Relaxed structures from a DFT study of the gas-phase ligand exchange WCl6 + Zn(C2H5)2 → W(C2H5)Cl5 + Zn(C2H5)Cl

They can include metastable forms and fragments. Learned potentials proposed many of the starting structures.

The products' complex (4 C, 6 Cl, 10 H, 1 W and 1 Zn atoms, singlet), relaxed in ωB97X-D3(BJ):
22
pbc="F F F"
W 0.243 -1.432 0.904
Cl 0.577 -0.342 2.856
Cl 0.227 1.036 -3.086
Cl -1.394 -2.764 1.76
Cl 1.805 0.28 0.258
Cl -1.433 -0.214 -0.036
Cl 1.75 -3.051 1.36
Zn 0.183 1.984 -1.157
C -0.055 3.357 0.212
H 0.957 3.64 0.553
H -0.471 4.253 -0.281
C -0.922 2.962 1.412
H -1.953 2.713 1.112
H -0.515 2.082 1.935
H -0.988 3.775 2.155
C 0.796 -1.884 -1.109
H 1.853 -2.149 -1.197
H 0.583 -1.044 -1.779
C -0.14 -3.072 -1.38
H 0.029 -3.357 -2.433
H 0.071 -3.957 -0.763
H -1.206 -2.817 -1.294
